Relaxed surfaces of Sr3Al2Si3O12 (Ia-3d)

Miller indices refer to the conventional cell with roughly a = 12.2 Å. A slab's termination, or an adsorbate's site, needn't be the most stable one. Unless it was free, the lattice is the bulk crystal's, which may come from another functional.

A (100) slab (16 Al, 96 O, 24 Si and 24 Sr atoms), relaxed in r2SCAN with the first 76 atoms held:
160
Lattice="12.1561 0 0 0 12.1561 0 0 0 29.5725" pbc="T T F"
O 3.535 2.528 12.051
O 8.621 3.55 12.051
O 2.543 8.606 12.051
O 9.613 9.628 12.051
O 1.823 0.511 12.77
O 11.66 1.823 12.755
O 0.496 4.255 12.755
O 10.333 5.567 12.77
O 4.255 6.589 12.77
O 6.574 7.901 12.755
O 5.582 10.333 12.755
O 7.901 11.645 12.77
Al 0 0 13.267
Al 6.078 0 13.267
Si 3.039 1.52 13.267
Sr 9.117 1.52 13.267
Sr 3.039 4.559 13.267
Si 9.117 4.559 13.267
Al 0 6.078 13.267
Al 6.078 6.078 13.267
Si 3.039 7.598 13.267
Sr 9.117 7.598 13.267
Sr 3.039 10.637 13.267
Si 9.117 10.637 13.267
O 4.255 0.511 13.763
O 6.574 1.823 13.778
O 5.582 4.255 13.778
O 7.901 5.567 13.763
O 1.823 6.589 13.763
O 11.66 7.901 13.778
O 0.496 10.333 13.778
O 10.333 11.645 13.763
O 2.543 2.528 14.483
O 9.613 3.55 14.483
O 3.535 8.606 14.483
O 8.621 9.628 14.483
Sr 0 3.039 14.786
Si 6.078 3.039 14.786
Si 0 9.117 14.786
Sr 6.078 9.117 14.786
O 0.511 0.496 15.09
O 11.645 5.582 15.09
O 5.567 6.574 15.09
O 6.589 11.66 15.09
O 8.606 1.216 15.809
O 4.862 2.543 15.794
O 7.294 3.535 15.794
O 3.55 4.862 15.809
O 9.628 7.294 15.809
O 1.216 8.621 15.794
O 10.94 9.613 15.794
O 2.528 10.94 15.809
Si 1.52 0 16.306
Sr 4.559 0 16.306
Si 7.598 0 16.306
Sr 10.637 0 16.306
Al 3.039 3.039 16.306
Al 9.117 3.039 16.306
Sr 1.52 6.078 16.306
Si 4.559 6.078 16.306
Sr 7.598 6.078 16.306
Si 10.637 6.078 16.306
Al 3.039 9.117 16.306
Al 9.117 9.117 16.306
O 2.528 1.216 16.802
O 10.94 2.543 16.817
O 1.216 3.535 16.817
O 9.628 4.862 16.802
O 3.55 7.294 16.802
O 7.294 8.621 16.817
O 4.862 9.613 16.817
O 8.606 10.94 16.802
O 6.589 0.496 17.522
O 5.567 5.582 17.522
O 11.645 6.574 17.522
O 0.511 11.66 17.522
O 12.154 7.702 7.86
O 0.002 10.532 7.86
Sr 0 3.039 8.478
Si 0 9.117 8.555
Sr 6.078 9.117 8.579
O 11.304 0.93 8.965
O 0.852 5.148 8.965
O 6.8 6.761 8.989
O 5.357 11.473 8.989
Sr 10.918 6.405 9.422
Sr 1.238 11.83 9.422
O 3.447 1.253 9.689
O 8.709 4.825 9.689
O 10.83 8.882 9.68
O 1.326 9.352 9.68
O 2.703 7.128 9.768
O 9.453 11.106 9.768
Si 10.482 0.204 10.138
Si 1.674 5.874 10.138
Sr 4.75 6.117 10.107
Sr 7.406 12.117 10.107
Si 7.763 6.151 10.157
Si 4.393 12.083 10.157
Al 2.926 8.902 10.377
Al 9.23 9.332 10.377
Al 2.801 2.742 10.502
Al 9.355 3.336 10.502
O 9.339 1.47 10.555
O 2.817 4.608 10.555
O 8.811 7.374 10.552
O 4.878 8.645 10.626
O 7.278 9.589 10.626
O 3.345 10.86 10.552
O 1.097 2.472 10.651
O 11.059 3.606 10.651
O 0.601 6.448 11.272
O 11.555 11.786 11.272
O 5.442 0.5 11.354
O 6.714 5.578 11.354
Sr 6.078 3.039 11.728
Sr 0 9.117 11.713
Si 6.078 9.117 11.728
Si 0 3.039 11.757
Si 0 3.039 17.856
Sr 6.078 3.039 17.926
Si 6.078 9.117 17.915
Sr 0 9.117 17.979
O 8.697 2.416 18.149
O 3.459 3.662 18.149
O 9.667 8.565 18.185
O 2.489 9.669 18.185
O 0.62 1.93 18.826
O 11.536 4.148 18.826
O 10.505 0.174 18.947
O 1.651 5.904 18.947
O 7.984 6.363 18.938
O 5.662 7.862 18.869
O 6.495 10.373 18.869
O 4.172 11.871 18.938
Al 0.174 0.319 19.064
Al 11.982 5.759 19.064
Al 6.171 0.044 19.201
Al 5.985 6.034 19.201
Si 9.209 1.343 19.344
Si 2.947 4.735 19.344
Si 9.207 7.408 19.406
Si 2.95 10.826 19.406
O 7.947 0.356 19.712
O 4.209 5.722 19.712
O 10.584 6.522 19.834
Sr 3.339 7.877 19.791
Sr 8.817 10.357 19.791
O 1.572 11.712 19.834
O 5.717 1.713 19.9
O 6.439 4.365 19.9
Sr 3.129 1.782 20.417
Sr 9.027 4.296 20.417
O 9.86 2.142 20.539
O 2.296 3.936 20.539
O 8.778 8.253 20.666
O 3.378 9.982 20.666
Si 6.078 3.039 20.951
O 7.444 2.889 21.75
O 4.712 3.189 21.75
